Relaxed surfaces of AgAlO2 (I-42d)

Miller indices refer to the conventional cell with roughly a = 5.0 Å, c = 8.1 Å. A slab's termination, or an adsorbate's site, needn't be the most stable one. Unless it was free, the lattice is the bulk crystal's, which may come from another functional.

A (101) slab (6 Ag, 6 Al and 12 O atoms), relaxed in r2SCAN with the first 8 atoms held:
24
Lattice="4.9809 0 0 -2.4905 4.7793 0 0 0 26.1667" pbc="T T F"
Al 2.49 2.184 11.527
O 1.245 3.425 11.451
O 1.779 0.665 12.058
Al 0 3.925 12.59
O -1.245 2.684 12.666
Ag 0 0.886 13.653
O 0.711 4.146 14.184
Ag 2.49 2.627 14.715
O 3.809 1.297 7.23
Al 4.839 0.053 7.655
O 1.794 3.245 7.823
Al 2.531 1.744 8.29
O 1.339 0.446 8.406
Ag 0.021 3.379 9.35
O 3.198 1.938 9.938
Ag -0.018 0.515 10.559
O 1.228 0.851 15.676
Al 0.015 4.416 15.774
O -0.688 2.907 16.386
O 3.752 0.133 16.914
Al 0.038 1.358 16.908
Ag 2.468 2.888 17.76
O 0.834 1.604 18.45
Ag -0.353 4.623 18.68

A (102) slab (14 Ag, 14 Al and 28 O atoms), relaxed in r2SCAN:
56
Lattice="4.9809 0 0 0 12.8762 0 0 0 24.5441" pbc="T T F"
Ag 1.149 2.024 7.082
O 1.028 4.08 7.088
O 2.255 6.737 7.077
O 0.804 0.055 7.486
Al 2.209 5.13 7.621
Al 2.543 8.222 7.805
Ag 2.587 11.82 7.834
O 1.446 9.483 7.951
O 3.976 8.352 8.731
Ag 4.858 3.198 9.144
O 3.135 4.888 9.066
Al 0.15 9.651 9.095
O 4.334 11.198 9.108
Al 0.072 12.84 9.068
Ag 0.026 6.369 9.202
O 3.819 1.14 9.49
O 1.28 0.052 10.377
Al 2.529 1.269 10.654
O 1.801 2.885 10.68
Al 2.487 4.485 10.667
O 0.769 9.32 10.724
Ag 2.516 7.829 10.795
Ag 2.597 11.043 10.767
O 1.26 5.722 10.998
O 3.744 4.638 11.885
Ag 0.027 2.486 12.228
O 3.19 0.975 12.272
Al 0.022 5.79 12.259
O 4.296 7.413 12.272
Al 0.022 9.036 12.285
Ag 0.027 12.34 12.316
O 3.744 10.188 12.659
O 1.26 9.105 13.546
Ag 2.516 6.997 13.749
Ag 2.597 3.783 13.777
O 0.769 5.506 13.82
Al 2.529 0.681 13.89
Al 2.487 10.341 13.877
O 1.801 11.941 13.864
O 1.28 1.898 14.167
O 3.819 0.81 15.055
Ag 0.026 8.457 15.342
O 4.334 3.628 15.436
Al 0.15 5.176 15.449
Ag 4.858 11.628 15.4
Al 0.072 1.987 15.476
O 3.135 9.938 15.478
O 3.976 6.474 15.813
O 1.446 5.344 16.594
Ag 2.587 3.007 16.71
Al 2.543 6.604 16.74
Al 2.209 9.697 16.924
O 0.804 1.895 17.058
O 2.255 8.089 17.467
O 1.028 10.747 17.457
Ag 1.149 12.803 17.462

A (112) slab (8 Ag, 8 Al and 16 O atoms), relaxed in r2SCAN with the first 12 atoms held:
32
Lattice="5.3893 0 0 0 7.0441 0 0 0 25.0634" pbc="T T F"
Al 0 0 10.818
Al 2.695 1.761 10.818
Ag 0 3.522 10.818
Ag 2.695 5.283 10.818
O 2.562 2.138 12.532
O 5.257 6.667 12.532
O 4.764 3.899 13.103
O 2.069 4.906 13.103
Ag 3.088 0 13.484
Ag 0.393 1.761 13.484
Al 3.088 3.522 13.484
Al 0.393 5.283 13.484
O 4.522 6.874 7.365
Ag 4.549 1.865 7.657
O 1.322 4.977 7.734
O 4.082 3.963 7.765
Al 5.069 5.415 8.113
Ag 2.471 0.001 8.227
Al 2.478 3.925 8.344
O 2.153 3.098 9.801
O 4.896 5.62 9.892
O 1.68 0.369 10.416
O 4.379 1.398 10.498
O 2.639 2.898 15.049
O 0.486 5.81 15.169
O 5.155 1.424 15.801
Al 0.992 0.251 15.856
Al 3.577 2.088 16.29
Ag 0.775 3.741 16.443
O 2.581 0.51 16.485
Ag 3.309 5.365 16.826
O 4.025 3.437 17.324

A (110) slab (6 Ag, 6 Al and 12 O atoms), relaxed in r2SCAN:
24
Lattice="5.3893 0 0 -0.7858 5.3317 0 0 0 23.96" pbc="T T F"
O -0.065 4.4 7.152
Ag 2.414 0.292 7.466
Al -0.427 2.931 7.875
O 3.407 2.211 7.97
O 0.698 2.168 8.932
Ag 4.485 5.291 9.224
Al 2.353 2.604 9.343
O 2.471 4.294 9.759
O 2.869 1.639 10.724
Ag 4.979 2.657 11.14
Al 1.904 5.26 11.108
O 0.207 4.907 11.436
O 2.902 4.907 12.524
Ag 2.284 2.657 12.82
Al 4.599 5.26 12.851
O 0.174 1.639 13.236
O -0.224 4.294 14.201
Al -0.341 2.604 14.617
Ag 1.79 5.291 14.736
O 3.392 2.168 15.028
O 0.712 2.211 15.99
Al 2.268 2.931 16.085
Ag 5.109 0.292 16.494
O 2.63 4.4 16.808
